Relaxed structures: F-43m ZnSe(110) on Pnma SrGd2O4(001)

3 cells of ZnSe(110) on 2 of SrGd2O4(001), with [1-1-2] along [010]; the film is strained by +2.8% and −0.2% in the plane and −0.7% along its normal. The learned potential PET-MAD placed the film on the substrate, for up to three pairs of terminations. DFT then relaxed up to 6 Å on each side of the interface, with the rest of the substrate held and the rest of the film rigid, and the same atoms of each slab alone.

The interface (32 Gd, 64 O, 30 Se, 16 Sr and 30 Zn atoms), relaxed in r2SCAN+rVV10:
172
Lattice="6.9009 0 0 0 10.0542 0 0 0 56" pbc="T T F"
O 0.864 5.298 6.809
O 4.314 5.298 6.809
O 2.588 2.175 7.437
O 6.039 2.175 7.437
Sr 0.863 7.497 7.568
Sr 4.314 7.497 7.568
Gd 2.589 4.376 7.734
Gd 6.039 4.376 7.734
Gd 0.863 0.983 7.934
Gd 4.314 0.983 7.934
O 2.588 9.358 8.03
O 6.038 9.358 8.03
O 2.588 6.479 9.051
O 6.039 6.479 9.051
O 0.862 3.813 9.418
O 4.312 3.813 9.418
O 0.863 0.709 10.069
O 4.313 0.709 10.069
Gd 0.862 5.779 10.499
Gd 4.313 5.779 10.499
Gd 2.588 9.222 10.455
Gd 6.038 9.222 10.455
Sr 2.587 2.591 10.835
Sr 6.037 2.591 10.835
O 0.863 7.955 11.262
O 4.313 7.955 11.262
O 2.588 5.135 11.7
O 6.038 5.135 11.7
O 2.588 0.107 12.497
O 6.038 0.107 12.497
O 0.863 2.873 12.943
O 4.313 2.873 12.943
Sr 2.588 7.541 13.303
Sr 6.038 7.541 13.303
Gd 0.863 0.748 13.746
Gd 4.313 0.748 13.746
Gd 2.588 4.195 13.767
Gd 6.038 4.195 13.767
O 0.863 5.755 14.143
O 4.313 5.755 14.143
O 0.863 8.743 14.877
O 4.313 8.743 14.877
O 2.588 1.311 15.31
O 6.038 1.311 15.31
O 2.588 4.299 16.045
O 6.038 4.299 16.045
Gd 0.863 5.859 16.42
Gd 4.313 5.859 16.42
Gd 2.588 9.307 16.442
Gd 6.038 9.307 16.442
Sr 0.863 2.513 16.884
Sr 4.313 2.513 16.884
O 2.588 7.181 17.245
O 6.038 7.181 17.245
O 0.863 9.947 17.69
O 4.313 9.947 17.69
O 0.863 4.92 18.487
O 4.313 4.92 18.487
O 2.588 2.154 18.933
O 6.038 2.154 18.933
Sr 0.863 7.54 19.294
Sr 4.313 7.54 19.294
Gd 2.588 4.28 19.736
Gd 6.038 4.28 19.736
Gd 0.863 0.832 19.758
Gd 4.313 0.832 19.758
O 2.588 9.326 20.133
O 6.038 9.326 20.133
O 2.588 6.338 20.868
O 6.038 6.338 20.868
O 0.863 3.716 21.3
O 4.313 3.716 21.3
O 0.863 0.728 22.035
O 4.313 0.728 22.035
Gd 0.863 5.775 22.432
Gd 4.313 5.775 22.432
Gd 2.588 9.222 22.41
Gd 6.038 9.222 22.41
Sr 2.588 2.514 22.874
Sr 6.038 2.514 22.874
O 0.863 7.9 23.235
O 4.313 7.9 23.235
O 2.588 5.135 23.681
O 6.038 5.135 23.681
O 6.032 0.145 24.434
O 2.582 0.202 24.396
O 0.833 2.927 24.887
O 4.333 2.917 24.89
Sr 2.582 7.547 25.233
Sr 6.049 7.572 25.423
Gd 0.858 0.77 25.661
Gd 4.301 0.76 25.666
Gd 2.586 4.148 25.743
Gd 6.029 4.197 25.732
O 4.292 5.758 26.145
O 0.88 5.713 26.162
O 0.927 8.832 26.712
O 4.237 8.81 26.764
O 2.59 1.435 27.17
O 6.015 1.399 27.222
O 2.636 4.296 28.024
O 5.99 4.309 28.235
Gd 0.844 5.821 28.349
Gd 4.301 5.971 28.316
O 6.081 7.18 28.287
Gd 2.543 9.319 28.335
Gd 6.009 9.367 28.428
Sr 4.301 2.526 28.73
Sr 0.888 2.374 28.785
O 2.482 7.167 29.143
O 0.87 0.08 29.342
O 4.198 0.299 29.481
Se 2.141 4.577 31.229
Zn 2.484 7.09 31.166
Se 4.764 7.856 31.322
Zn 4.439 0.224 31.385
Se 6.508 1.633 31.518
Zn 0.062 3.837 32.123
Se 1.125 8.039 33.113
Zn 0.931 0.466 33.206
Se 3.225 1.303 33.235
Zn 3.227 3.768 33.315
Zn 5.705 7.295 33.415
Se 5.435 4.843 33.547
Zn 2.127 7.229 35.221
Zn 4.396 0.517 35.261
Se 6.721 1.307 35.271
Se 2.089 4.71 35.277
Se 4.432 8.107 35.315
Zn 6.724 3.764 35.358
Zn 0.969 0.488 37.263
Se 3.266 1.357 37.262
Zn 3.269 3.84 37.263
Se 5.566 4.708 37.262
Zn 5.57 7.191 37.263
Se 0.965 8.059 37.262
Zn 4.42 0.488 39.245
Se 6.716 1.357 39.244
Zn 6.72 3.84 39.245
Se 2.115 4.708 39.244
Zn 2.119 7.191 39.245
Se 4.416 8.059 39.244
Zn 0.969 0.488 41.227
Se 3.266 1.357 41.226
Zn 3.269 3.84 41.227
Se 5.566 4.708 41.226
Zn 5.57 7.191 41.227
Se 0.965 8.059 41.226
Zn 4.42 0.488 43.209
Se 6.716 1.357 43.208
Zn 6.72 3.84 43.209
Se 2.115 4.708 43.208
Zn 2.119 7.191 43.209
Se 4.416 8.059 43.208
Zn 0.977 0.482 45.165
Se 3.279 1.348 45.203
Zn 3.278 3.833 45.165
Se 5.579 4.699 45.203
Zn 5.578 7.185 45.165
Se 0.979 8.05 45.203
Zn 4.419 0.495 47.237
Se 6.718 1.358 47.156
Zn 6.719 3.846 47.237
Se 2.117 4.709 47.156
Zn 2.119 7.197 47.237
Se 4.417 8.06 47.156
Zn 1.301 0.228 48.667
Zn 3.601 3.579 48.667
Zn 5.901 6.931 48.667
Se 3.359 1.28 49.282
Se 5.659 4.631 49.282
Se 1.058 7.983 49.282

The strained slab of F-43m ZnSe(110) alone (30 Se and 30 Zn atoms), relaxed in r2SCAN+rVV10:
60
Lattice="6.9009 0 0 0 10.0542 0 0 0 32" pbc="T T F"
Se 6.789 1.267 6.955
Se 2.19 4.619 6.954
Se 4.49 7.97 6.955
Zn 4.732 0.214 7.569
Zn 0.133 3.566 7.569
Zn 2.433 6.917 7.569
Zn 0.949 0.48 8.999
Zn 3.25 3.833 8.999
Zn 5.551 7.184 9
Se 3.247 1.344 9.081
Se 5.548 4.696 9.081
Se 0.949 8.046 9.081
Se 6.71 1.333 11.034
Se 2.11 4.685 11.034
Se 4.41 8.036 11.034
Zn 4.409 0.468 11.07
Zn 6.71 3.819 11.07
Zn 2.109 7.17 11.07
Zn 0.949 0.476 13.028
Se 3.246 1.344 13.027
Zn 3.25 3.828 13.028
Se 5.546 4.696 13.027
Zn 5.55 7.179 13.028
Se 0.945 8.047 13.027
Zn 4.4 0.476 15.01
Se 6.696 1.344 15.009
Zn 6.7 3.828 15.01
Se 2.096 4.696 15.009
Zn 2.099 7.179 15.01
Se 4.396 8.047 15.009
Zn 0.949 0.476 16.992
Se 3.246 1.344 16.991
Zn 3.25 3.828 16.992
Se 5.546 4.696 16.991
Zn 5.55 7.179 16.992
Se 0.945 8.047 16.991
Zn 4.4 0.476 18.974
Se 6.696 1.344 18.973
Zn 6.7 3.828 18.974
Se 2.096 4.696 18.973
Zn 2.099 7.179 18.974
Se 4.396 8.047 18.973
Zn 0.957 0.47 20.93
Zn 3.258 3.821 20.93
Zn 5.558 7.173 20.93
Se 3.259 1.335 20.967
Se 5.559 4.687 20.967
Se 0.959 8.038 20.967
Se 6.698 1.345 22.92
Se 2.097 4.697 22.92
Se 4.397 8.048 22.92
Zn 4.399 0.482 23.001
Zn 6.699 3.834 23.001
Zn 2.099 7.185 23.001
Zn 1.281 0.216 24.431
Zn 3.581 3.567 24.431
Zn 5.881 6.918 24.431
Se 3.339 1.268 25.046
Se 5.639 4.619 25.046
Se 1.038 7.971 25.046
